Relaxed structures: Fm-3m ErSb(100) on P63/mmc V2AlC(10-10)

6 cells of ErSb(100) on 3 of V2AlC(10-10), with [011] along [1-210]; the film is strained by +0.9% and −0.2% in the plane and +0.2% along its normal. The learned potential PET-MAD placed the film on the substrate, for up to three pairs of terminations. DFT then relaxed up to 6 Å on each side of the interface, with the rest of the substrate held and the rest of the film rigid, and the same atoms of each slab alone.

The interface (30 Al, 30 C, 24 Er, 24 Sb and 60 V atoms), relaxed in r2SCAN+rVV10:
168
Lattice="8.6392 0 0 0 13.0966 0 0 0 38.4" pbc="T T F"
Al 0.002 9.816 7.263
Al 2.881 9.816 7.263
Al 5.761 9.816 7.263
V 1.446 7.647 8.075
V 4.325 7.647 8.075
V 7.205 7.647 8.075
V 1.446 11.99 8.077
V 4.326 11.99 8.077
V 7.205 11.99 8.077
C 0.004 0.123 8.589
C 2.884 0.123 8.589
C 5.763 0.123 8.589
C 0.003 6.417 8.59
C 2.883 6.417 8.59
C 5.763 6.417 8.59
V 1.443 1.114 9.528
V 4.323 1.114 9.528
V 7.203 1.114 9.528
V 1.443 5.427 9.532
V 4.323 5.427 9.532
V 7.203 5.427 9.532
Al 1.44 9.821 9.591
Al 4.32 9.821 9.591
Al 7.2 9.821 9.591
Al 0.003 3.272 10.331
Al 2.883 3.272 10.331
Al 5.763 3.272 10.331
V 0.002 7.655 10.34
V 2.882 7.655 10.34
V 5.762 7.655 10.34
V 0.003 11.988 10.342
V 2.883 11.988 10.342
V 5.763 11.988 10.342
C 1.441 0.045 11.179
C 4.321 0.045 11.179
C 7.2 0.045 11.179
C 1.441 6.504 11.179
C 4.321 6.504 11.179
C 7.2 6.504 11.179
V 0 1.147 12.023
V 2.88 1.147 12.023
V 5.76 1.147 12.023
V 0.001 5.403 12.022
V 2.881 5.403 12.022
V 5.761 5.403 12.022
Al 0 9.82 12.012
Al 2.88 9.82 12.012
Al 5.76 9.82 12.012
Al 1.441 3.274 12.818
Al 4.321 3.274 12.818
Al 7.2 3.274 12.818
V 1.44 7.665 12.807
V 4.32 7.665 12.807
V 7.2 7.665 12.807
V 1.441 11.982 12.806
V 4.321 11.982 12.806
V 7.201 11.982 12.806
C 0 0 13.651
C 2.88 0 13.651
C 5.76 0 13.651
C 0 6.548 13.651
C 2.88 6.548 13.651
C 5.76 6.548 13.651
V 1.434 1.094 14.508
V 4.326 1.094 14.508
V 7.199 1.107 14.548
V 7.199 5.441 14.548
V 1.434 5.455 14.507
V 4.326 5.455 14.507
Al 1.427 9.823 14.487
Al 4.334 9.823 14.487
Al 7.2 9.823 14.496
Al 0.059 3.274 15.168
Al 2.88 3.274 15.161
Al 5.701 3.274 15.169
V 2.88 7.704 15.29
V 5.768 7.684 15.319
V 8.632 7.684 15.319
V 2.88 11.941 15.29
V 5.768 11.96 15.318
V 8.632 11.96 15.318
C 1.431 6.623 16.157
C 4.33 6.623 16.157
C 7.2 6.615 16.208
C 1.431 13.022 16.157
C 4.329 13.022 16.157
C 7.2 13.03 16.208
V 2.88 1.063 16.886
V 2.88 5.485 16.886
V 0.012 1.064 17.027
V 5.749 1.064 17.027
V 0.012 5.484 17.027
V 5.749 5.484 17.027
Al 2.88 9.822 16.959
Al 5.774 9.822 17.029
Al 8.625 9.822 17.029
Al 7.2 3.274 17.267
Al 1.544 3.274 17.462
Al 4.216 3.274 17.462
V 1.475 7.691 17.865
V 4.285 7.691 17.865
V 7.2 7.678 17.914
V 1.475 11.953 17.864
V 4.285 11.953 17.864
V 7.2 11.967 17.913
C 2.88 6.568 18.633
C 2.88 13.077 18.633
C 0.041 6.704 18.871
C 5.72 6.704 18.871
C 0.041 12.941 18.871
C 5.72 12.94 18.871
V 1.483 1.177 19.262
V 4.277 1.177 19.262
V 1.483 5.371 19.263
V 4.277 5.371 19.262
V 7.2 1.067 19.421
Al 5.829 3.274 19.399
Al 8.571 3.274 19.399
V 7.2 5.48 19.421
Al 2.881 3.274 19.896
Sb 2.882 9.822 19.918
Er 0.579 7.636 21.141
Er 5.183 7.636 21.142
Er 0.579 12.007 21.141
Er 5.183 12.008 21.142
Sb 7.2 9.822 21.25
Sb 2.881 1.052 21.683
Sb 2.881 5.495 21.683
Sb 7.2 1.006 22.017
Sb 7.2 5.54 22.017
Er 0.589 3.273 22.081
Er 5.173 3.273 22.081
Sb 0.745 7.683 24.627
Sb 5.017 7.683 24.627
Er 7.201 9.821 24.599
Sb 0.745 11.959 24.626
Sb 5.018 11.959 24.627
Er 2.881 1.026 24.807
Er 2.881 5.519 24.807
Er 2.881 9.821 24.843
Er 7.201 1.03 24.884
Er 7.201 5.515 24.884
Sb 0.745 3.273 24.956
Sb 5.017 3.273 24.956
Sb 2.881 1.09 27.814
Sb 7.201 1.09 27.814
Sb 2.881 5.455 27.814
Sb 7.201 5.455 27.814
Sb 2.881 9.821 27.814
Sb 7.201 9.821 27.814
Er 0.723 3.272 27.897
Er 5.042 3.272 27.897
Er 0.723 7.637 27.897
Er 5.042 7.637 27.897
Er 0.723 12.003 27.897
Er 5.042 12.003 27.897
Er 2.879 1.092 30.808
Er 7.199 1.092 30.808
Er 2.879 5.457 30.808
Er 7.199 5.457 30.808
Er 2.879 9.823 30.808
Er 7.199 9.823 30.808
Sb 0.72 3.274 31.068
Sb 5.04 3.274 31.068
Sb 0.72 7.639 31.068
Sb 5.04 7.639 31.068
Sb 0.72 12.005 31.068
Sb 5.04 12.005 31.068

The strained slab of Fm-3m ErSb(100) alone (24 Er and 24 Sb atoms), relaxed in r2SCAN+rVV10:
48
Lattice="8.6392 0 0 0 13.0966 0 0 0 23.04" pbc="T T F"
Sb 2.884 1.089 6.826
Sb 7.203 1.089 6.826
Sb 2.884 5.454 6.826
Sb 7.203 5.454 6.826
Sb 2.884 9.82 6.826
Sb 7.203 9.82 6.826
Er 0.724 3.272 7.079
Er 5.043 3.272 7.079
Er 0.724 7.637 7.079
Er 5.043 7.637 7.079
Er 0.724 12.002 7.079
Er 5.043 12.002 7.079
Er 2.886 1.087 9.953
Er 7.205 1.087 9.953
Er 2.886 5.452 9.953
Er 7.205 5.452 9.953
Er 2.886 9.818 9.953
Er 7.205 9.818 9.953
Sb 0.726 3.269 10.053
Sb 5.045 3.269 10.053
Sb 0.726 7.635 10.053
Sb 5.045 7.635 10.053
Sb 0.726 12 10.053
Sb 5.045 12 10.053
Sb 2.888 1.083 13.025
Sb 7.207 1.083 13.025
Sb 2.888 5.449 13.025
Sb 7.207 5.449 13.025
Sb 2.888 9.814 13.025
Sb 7.207 9.814 13.025
Er 0.729 3.265 13.109
Er 5.049 3.265 13.109
Er 0.729 7.631 13.109
Er 5.049 7.631 13.109
Er 0.729 11.996 13.109
Er 5.049 11.996 13.109
Er 2.886 1.085 16.02
Er 7.205 1.085 16.02
Er 2.886 5.451 16.02
Er 7.205 5.451 16.02
Er 2.886 9.816 16.02
Er 7.205 9.816 16.02
Sb 0.727 3.267 16.28
Sb 5.046 3.267 16.28
Sb 0.727 7.633 16.28
Sb 5.046 7.633 16.28
Sb 0.727 11.998 16.28
Sb 5.046 11.998 16.28
